Relaxed structures: Ru3Ag on amorphous SiO2

The learned potential PET-MAD made the oxide and the electrode by melting and quenching. DFT then relaxed the atoms toward forces of 0.1 eV/Å.

A periodic stack of oxide and electrode (Ag21O68Ru63Si34), relaxed in r2SCAN:
186
Lattice="10.5 0 0 0 10.5 0 0 0 25.3123" pbc="T T T"
Si 6.475 5.529 0.283
O 8.845 3.283 0.427
Si 3.733 6.651 0.404
O 2.873 5.303 0.744
Si 3.932 0.945 0.85
O 5.268 10.489 0.822
O 7.866 0.165 0.935
O 5.242 6.361 0.854
Si 0.235 7.831 0.907
O 0.526 6.242 0.978
O 9.119 7.987 0.959
O 2.645 0.035 1.19
O 0.79 3.553 1.197
O 3.264 7.957 1.199
O 7.668 5.691 1.371
Si 1.455 5.028 1.473
Si 9.808 3.049 1.706
O 4.056 2.104 1.98
Si 8.296 7.041 1.987
Si 2.552 9.149 2.001
O 0.99 8.687 2.082
O 9.693 1.49 2.241
Si 8.2 0.786 2.388
O 7.249 2.063 2.633
O 7.106 7.89 2.662
O 9.328 4.037 2.89
O 1.572 5.058 3.088
O 9.439 6.743 3.081
O 5.53 3.901 3.378
O 3.349 9.479 3.396
Si 4.352 2.714 3.467
O 7.877 10.21 3.577
O 3.344 6.982 3.815
Si 6.639 2.792 3.945
Si 7.227 8.76 4.024
O 2.949 3.096 4.179
O 5.378 1.798 4.408
Si 1.768 4.171 4.428
Si 4.06 8.387 4.377
Si 9.311 4.043 4.51
O 5.652 8.695 4.56
Si 9.567 6.982 4.67
O 0.34 3.466 4.849
O 7.913 3.242 4.873
O 0.641 7.384 4.957
O 8.365 8.058 4.995
Si 2.215 6.921 5.061
O 9.245 5.488 5.244
O 2.193 5.338 5.502
O 3.135 8.15 5.772
Ag 0.669 0.867 6.045
Ag 5.437 4.582 7.551
Ag 9.068 0.055 7.71
Ag 2.324 2.342 7.67
Ag 9.919 2.839 7.745
Ag 2.498 5.096 7.903
Ru 3.52 8.477 7.935
Ru 4.106 0.279 8.038
Ru 5.982 7.312 8.048
Ru 6.016 1.939 8.144
Ru 6.49 9.9 8.275
Ru 1.232 10.121 8.33
Ru 0.678 7.567 8.387
Ru 8.324 7.925 8.454
Ru 7.937 5.33 8.798
Ag 4.346 5.903 9.732
Ru 7.993 1.714 9.755
Ru 4.184 3.098 9.83
Ru 2.767 0.781 9.93
Ru 0.054 1.302 9.914
Ru 4.972 8.63 9.91
Ru 6.632 3.729 9.967
Ru 9.626 6.502 10.094
Ru 2.264 8.629 10.065
Ru 10.205 9.133 10.12
Ru 1.634 3.391 10.199
Ru 1.513 6.017 10.186
Ru 9.572 3.781 10.266
Ru 7.54 9.467 10.343
Ru 6.832 6.947 10.42
Ag 5.5 0.844 10.571
Ru 9.067 0.34 11.749
Ru 1.14 10.332 11.845
Ru 3.204 4.601 11.928
Ru 3.028 2.075 11.995
Ag 3.644 7.309 11.996
Ru 8.159 2.781 12.217
Ag 8.376 5.39 12.239
Ru 5.706 5.531 12.223
Ru 0.98 7.74 12.19
Ag 3.868 10.04 12.218
Ru 0.325 2.31 12.271
Ru 5.395 3.048 12.311
Ru 0.636 4.903 12.261
Ag 8.76 8.09 12.367
Ag 6.061 8.572 12.578
Ru 6.725 0.804 12.913
Ru 1.955 3.446 13.893
Ru 2.199 6.101 13.938
Ru 1.694 0.873 14.146
Ru 9.079 1.153 14.104
Ru 9.649 3.771 14.138
Ru 2.407 8.84 14.148
Ru 10.369 9.405 14.078
Ru 4.257 1.63 14.162
Ru 10.147 6.374 14.195
Ru 4.32 4.512 14.285
Ag 7.234 6.857 14.28
Ru 6.896 3.82 14.398
Ru 4.493 7.122 14.614
Ru 7.559 9.566 14.775
Ru 4.858 9.844 14.9
Ru 6.738 1.35 15.326
Ru 1.056 7.479 15.849
Ru 0.49 2.126 15.943
Ru 8.467 5.275 15.973
Ru 5.779 5.535 16.102
Ru 9.142 8.136 16.086
Ru 8.571 2.788 16.195
Ru 5.235 3.045 16.232
Ru 1.282 9.989 16.175
Ru 9.312 0.123 16.327
Ru 2.712 3.426 16.261
Ru 3.068 5.741 16.311
Ru 3.146 1.036 16.369
Ru 3.45 8.495 16.455
Ag 6.37 8.179 16.771
Ag 0.482 4.782 16.944
Ag 5.457 0.263 17.526
Ru 9.094 6.587 17.746
Ag 7.097 4.215 18.087
Ag 4.541 6.771 18.354
Ag 1.644 7.098 18.389
Ag 2.924 9.794 18.69
O 7.367 0.091 19.491
O 9.27 1.955 19.766
O 1.665 2.247 19.921
O 6.539 7.71 19.982
O 4.291 2.982 20.205
Si 7.821 1.468 20.338
O 6.852 2.782 20.263
Si 6.916 9.253 20.373
Si 0.144 2.31 20.544
O 1.259 6.127 20.524
O 5.706 5.202 20.709
Si 2.929 2.53 20.936
Si 5.6 3.581 20.947
O 10.471 3.825 21.185
Si 6.385 6.598 21.226
O 8.091 9.074 21.541
O 5.884 9.952 21.474
Si 1.197 4.816 21.581
O 0.229 1.148 21.652
O 3.025 7.703 21.723
O 2.474 3.854 21.782
O 7.832 6.148 21.823
Si 1.526 7.153 21.808
O 7.824 1.09 21.949
O 3.271 1.301 21.946
O 0.568 8.404 22.125
O 5.49 7.394 22.329
Si 7.23 10.144 22.457
O 5.438 3.297 22.552
O 1.254 5.883 22.839
Si 4.091 7.992 22.907
Si 0.176 0.958 23.23
O 7.826 3.366 23.327
O 3.901 9.566 23.344
Si 3.168 0.531 23.372
Si 8.388 6.224 23.352
Si 10.25 8.676 23.507
O 9.048 7.648 23.588
O 9.685 10.21 23.575
O 1.598 0.405 23.724
O 10.29 2.407 23.837
O 9.477 5.089 23.822
Si 6.341 3.103 23.884
O 6.911 9.764 23.987
Si 9.177 3.531 24.175
O 7.057 6.181 24.248
O 3.703 7.035 24.151
O 6.385 1.638 24.503
O 3.737 1.437 24.615
O 0.718 8.405 24.782
O 5.968 4.058 25.142
Si 6.607 0.243 25.253

A periodic stack of oxide and electrode (Ag21O68Ru63Si34), relaxed in r2SCAN:
186
Lattice="10.5 0 0 0 10.5 0 0 0 27.1412" pbc="T T T"
O 6.845 7.515 0.111
O 5.279 5.346 0.34
Si 3.506 8.497 0.5
Si 5.164 3.801 0.809
O 9.348 3.968 0.859
O 6.684 3.266 0.951
Si 0.23 4.835 0.96
Si 5.847 6.683 1.061
O 1.566 3.947 1.207
O 7.235 9.92 1.265
O 4.595 7.659 1.352
O 2.849 9.579 1.487
Si 8.137 3.238 1.675
O 8.55 1.691 1.837
O 2.445 1.634 1.971
O 4.164 3.718 2.092
Si 2.608 3.219 2.209
O 0.026 5.842 2.209
Si 8.052 0.256 2.382
O 6.699 6.232 2.362
Si 2.619 0.173 2.637
O 9.329 9.867 2.771
O 7.891 3.968 3.11
O 1.322 10.24 3.474
Si 7.376 5.429 3.596
O 3.843 0.29 3.693
O 7.104 0.514 3.656
O 2.215 3.61 3.722
Si 10.286 6.359 3.717
O 0.201 7.898 3.794
Si 10.465 9.473 3.84
O 8.717 6.182 4.135
O 4.881 7.597 4.287
O 6.194 5.288 4.72
O 0.805 5.599 4.728
O 0.092 1.934 4.943
Si 2.076 4.635 4.95
Si 6.828 0.422 5.244
O 3.497 5.404 5.173
Si 4.915 6.195 5.173
Si 3.957 0.504 5.3
O 9.984 9.891 5.332
O 5.423 1.188 5.565
O 6.585 9.343 5.615
Si 5.203 8.487 5.654
O 2.691 1.325 5.849
Si 9.733 0.881 5.911
O 8.123 1.069 6.012
O 4.001 9.522 5.983
Si 1.301 2.109 6.083
O 1.703 3.678 6.225
O 5.217 7.093 6.552
O 0.298 1.278 7.153
Ag 9.505 4.754 7.309
Ag 6.645 4.249 7.577
Ag 3.718 4.243 7.887
Ag 2.305 7.681 8.344
Ag 8.095 10.429 8.952
Ru 8.301 2.719 9.244
Ag 5.364 2.455 9.349
Ag 4.905 7.694 9.29
Ag 5.045 10.355 9.265
Ru 0.152 1.221 9.459
Ru 0.213 3.75 9.609
Ru 8.27 5.356 9.59
Ru 0.191 6.364 9.6
Ru 8.11 7.801 9.629
Ru 0.188 9.053 9.585
Ru 2.504 2.596 9.821
Ru 5.318 5.062 9.867
Ru 2.476 5.405 10.084
Ru 2.421 9.988 10.141
Ru 7.118 1.191 11.167
Ru 6.664 6.582 11.214
Ru 1.826 7.683 11.201
Ru 6.68 9.168 11.195
Ru 7.155 3.814 11.292
Ru 9.531 10.283 11.397
Ru 9.417 2.474 11.479
Ru 9.739 7.716 11.532
Ru 1.466 1.175 11.615
Ru 4.013 1.209 11.629
Ru 9.563 4.953 11.642
Ru 4.023 3.877 11.673
Ru 4.118 6.425 11.729
Ru 4.069 9.064 11.727
Ru 1.415 3.832 11.794
Ru 5.788 2.482 13.103
Ru 0.563 6.311 13.25
Ru 8.192 9.038 13.247
Ru 8.261 6.389 13.256
Ru 0.402 9.078 13.271
Ru 5.906 5.108 13.405
Ru 5.616 10.387 13.429
Ru 8.068 1.157 13.492
Ru 5.864 7.78 13.509
Ru 0.062 1.205 13.556
Ru 3.031 2.491 13.558
Ru 8.208 3.747 13.609
Ru 2.753 10.403 13.601
Ru 2.989 5.152 13.662
Ru 2.654 7.813 13.681
Ru 0.629 3.756 14.177
Ru 9.361 7.699 15.184
Ru 4.926 3.701 15.259
Ru 9.418 5.209 15.316
Ru 4.437 6.39 15.284
Ru 9.37 10.242 15.263
Ru 4.106 1.118 15.405
Ru 6.977 6.4 15.421
Ru 4.381 9.062 15.366
Ru 6.96 9.217 15.422
Ru 6.615 1.625 15.464
Ru 9.365 2.267 15.472
Ru 1.562 1.508 15.559
Ru 1.247 6.432 15.634
Ru 1.363 9.23 15.601
Ru 7.432 3.888 16.136
Ag 2.592 4.147 16.395
Ru 2.922 7.69 16.961
Ru 5.744 7.812 17.127
Ru 2.961 10.373 17.189
Ru 5.556 10.409 17.197
Ru 5.691 5.275 17.275
Ru 8.332 6.116 17.446
Ag 0.063 0.395 17.681
Ag 9.972 3.596 17.738
Ag 0.072 8.009 17.7
Ag 5.033 2.577 17.83
Ag 7.923 1.478 17.88
Ag 8.096 9.139 17.927
Ag 2.107 2.286 18.258
Ag 1.261 5.568 18.293
Ag 3.845 6.131 19.03
Ag 7.387 4.008 19.055
Ag 4.253 8.928 19.171
Ag 6.554 6.766 19.544
O 0.04 7.776 20.159
O 0.934 2.357 20.727
O 0.448 5.133 20.926
O 1.676 10.113 21.097
Si 0.62 8.86 21.292
Si 10.425 6.607 21.353
Si 0.304 3.633 21.562
Si 1.566 1.161 21.686
O 9.248 3.321 21.768
O 9.751 9.512 21.865
O 8.956 6.45 22.03
O 2.895 1.906 22.288
O 0.927 7.556 22.297
O 6.707 3.221 22.43
O 3.759 7.24 22.53
O 6.563 7.563 22.603
O 8.334 0.971 22.653
Si 8.184 2.559 22.701
O 0.506 1.017 22.922
O 3.516 4.611 22.945
Si 9.656 0.125 23.018
O 1.107 3.695 22.98
Si 2.652 3.251 23.22
Si 7.873 6.779 23.192
Si 5.119 7.723 23.339
Si 3.481 6.061 23.686
Si 6.837 3.926 23.933
O 7.262 5.458 23.871
O 4.994 9.222 23.902
O 8.205 3.069 24.275
O 8.566 7.625 24.367
O 4.846 6.556 24.493
O 9.623 10.008 24.489
O 3.016 2.81 24.727
O 2.246 6.1 24.731
O 5.556 3.605 24.823
O 4.906 1.018 25.09
Si 9.557 8.573 25.215
O 0.51 7.918 25.344
Si 5.17 9.954 25.331
Si 4.472 2.53 25.369
O 6.681 9.751 25.855
Si 1.436 6.766 25.979
O 4.157 9.316 26.408
O 0.506 5.666 26.734
O 8.982 8.842 26.7
O 4.379 2.83 26.935
O 2.422 7.451 27.058
Si 7.426 9.012 27.085

A periodic stack of oxide and electrode (Ag21O68Ru63Si34), relaxed in r2SCAN:
186
Lattice="10.5 0 0 0 10.5 0 0 0 27.8492" pbc="T T T"
O 5.134 1.667 0.167
O 8.097 8.541 0.795
Si 9.496 7.719 0.894
O 3.078 0.391 1.136
Si 6.599 9.036 1.086
O 10.473 8.853 1.461
Si 5.675 1.461 1.673
O 6.436 0.039 1.765
O 9.747 6.39 1.821
O 6.101 7.857 2.05
O 0.923 0.534 2.305
O 6.295 2.87 2.277
O 1.877 6.164 2.427
O 4.023 4.497 2.504
Si 2.52 0.842 2.638
O 4.342 1.734 2.713
Si 10.435 9.866 2.701
Si 0.338 5.78 2.876
Si 4.905 3.281 3.106
O 0.3 4.165 3.055
Si 3.229 5.744 3.231
O 8.976 10.477 3.174
O 2.08 2.258 3.419
O 4.272 6.938 3.485
Si 5.79 7.477 3.56
O 3.039 10.18 3.682
Si 0.73 2.937 4.044
O 0.479 9.063 4
O 9.844 2.134 4.33
O 6.796 6.405 4.293
O 10.467 6.37 4.328
O 5.969 8.834 4.433
Si 8.864 0.856 4.562
O 5.074 3.553 4.66
O 2.741 5.343 4.701
O 7.31 1.231 4.956
Si 3.309 10.173 5.281
O 4.451 0.852 5.437
O 1.275 3.371 5.534
Si 0.393 9.493 5.553
O 9.587 10.455 5.734
Si 7.128 6.247 5.905
Si 10.319 6.516 5.918
Si 5.997 1.084 5.975
Si 2.166 4.636 6.018
Si 5.655 8.828 6.039
O 4.022 8.887 6.03
O 1.804 10.224 5.956
O 8.732 6.178 6.22
Si 5.16 3.83 6.271
O 0.125 8.078 6.336
O 6.293 4.972 6.443
O 1.02 5.649 6.646
O 6.435 7.546 6.638
O 6.294 10.16 6.727
O 5.812 2.445 6.838
O 3.61 4.221 6.791
Ag 0.236 3.074 8.464
Ag 7.882 9.101 8.539
Ag 0.672 8.696 8.561
Ru 4.182 4.53 9.331
Ru 9.811 0.69 9.568
Ru 8.238 2.756 9.627
Ru 7.016 4.908 9.683
Ru 3.41 8.461 9.715
Ru 5.349 6.711 9.939
Ru 3.932 0.443 10.091
Ru 5.695 2.395 10.092
Ru 9.473 5.178 10.098
Ru 1.471 4.591 10.352
Ru 7.426 0.51 10.478
Ru 5.72 9.071 10.453
Ru 7.901 7.176 10.608
Ru 9.486 9.091 10.713
Ru 1.166 1.721 10.822
Ru 0.561 7.023 10.825
Ru 3.324 2.862 10.852
Ru 1.546 9.625 10.869
Ru 3.134 6.253 10.986
Ru 9.782 3.123 11.561
Ru 5.394 4.608 11.618
Ru 7.234 2.563 12.093
Ru 7.952 5.232 12.125
Ru 5.496 0.546 12.2
Ru 9.468 0.61 12.281
Ru 5.92 7.265 12.327
Ru 3.576 8.605 12.343
Ru 2.927 0.665 12.363
Ru 7.527 9.324 12.486
Ru 2.533 4.336 12.746
Ru 9.509 7.441 12.849
Ru 10.461 5.045 12.942
Ru 4.637 2.707 13.069
Ru 1.629 6.888 13.062
Ru 0.987 9.44 13.344
Ag 1.029 2.207 13.474
Ru 4.04 6.216 13.521
Ru 7.306 0.802 14.101
Ru 5.422 9.322 14.083
Ag 9.005 3.023 14.213
Ag 6.309 4.99 14.299
Ru 9.136 9.502 14.377
Ru 7.438 7.643 14.533
Ru 2.934 0.016 14.725
Ru 9.02 5.756 14.874
Ru 2.915 7.986 14.944
Ru 3.232 3.022 15.001
Ru 1.432 5.275 15.174
Ru 0.332 7.665 15.335
Ru 0.524 0.428 15.393
Ru 5.116 1.207 15.364
Ru 5.25 7.253 15.733
Ru 3.822 5.291 15.933
Ag 6.994 3.15 15.984
Ru 0.725 2.9 16.063
Ru 7.027 9.806 16.203
Ru 8.828 1.201 16.366
Ru 4.43 9.526 16.445
Ru 1.763 9.229 16.844
Ru 2.81 1.331 16.904
Ru 9.919 4.906 16.88
Ru 9.709 9.457 16.927
Ru 4.544 3.254 17.18
Ag 8.221 7.253 17.229
Ag 6.278 5.444 17.554
Ru 5.46 0.908 17.873
Ru 0.514 0.981 17.858
Ru 8.921 2.944 17.97
Ag 2.069 4.532 17.95
Ag 3.437 7.204 17.981
Ag 0.542 7.046 18.096
Ag 5.972 8.469 18.482
Ru 6.608 2.864 18.7
Ag 8.013 0.236 18.858
Ag 3.365 9.959 19.042
Ag 8.574 5.317 19.295
Ag 4.438 4.805 19.442
Ag 3.298 2.244 19.497
Ag 0.511 3.13 19.7
O 9.353 8.958 20.452
Ag 5.78 1.049 20.586
Ag 8.41 2.504 20.66
O 1.778 8.117 21.06
O 7.337 7.383 21.294
Si 0.322 8.822 21.28
O 0.707 10.38 21.492
O 4.58 7.906 21.574
O 3.009 5.888 21.759
Si 8.511 8.422 21.777
Si 3.006 7.503 21.929
O 5.574 5.475 22.004
Si 5.925 7.076 22.068
O 1.339 2.239 22.416
O 9.977 8.016 22.48
O 3.62 3.57 22.691
Si 4.125 5.096 22.655
Si 0.84 0.751 22.816
O 7.767 9.355 22.91
Si 2.173 3.257 23.364
O 2.763 7.808 23.516
O 6.196 7.455 23.622
O 1.312 4.602 23.699
O 10.007 0.702 23.804
O 1.756 0.001 23.971
O 4.152 5.704 24.167
Si 7.079 8.669 24.235
O 2.45 2.536 24.771
Si 3.323 6.961 24.799
Si 0.459 0.035 25.001
O 10.189 6.281 24.974
O 6.068 9.625 25.068
Si 0.948 5.269 25.154
O 8.209 8.043 25.208
O 0.08 9.057 25.507
O 2.143 6.254 25.658
Si 9.712 7.678 25.682
O 4.152 7.933 25.78
Si 1.578 2.524 26.133
O 0.636 1.175 26.156
O 0.796 3.971 26.173
Si 4.939 9.282 26.205
O 3.88 10.497 26.448
O 9.813 7.283 27.239
O 2.675 2.32 27.294
Si 3.653 1.076 27.648
O 5.724 9.026 27.59
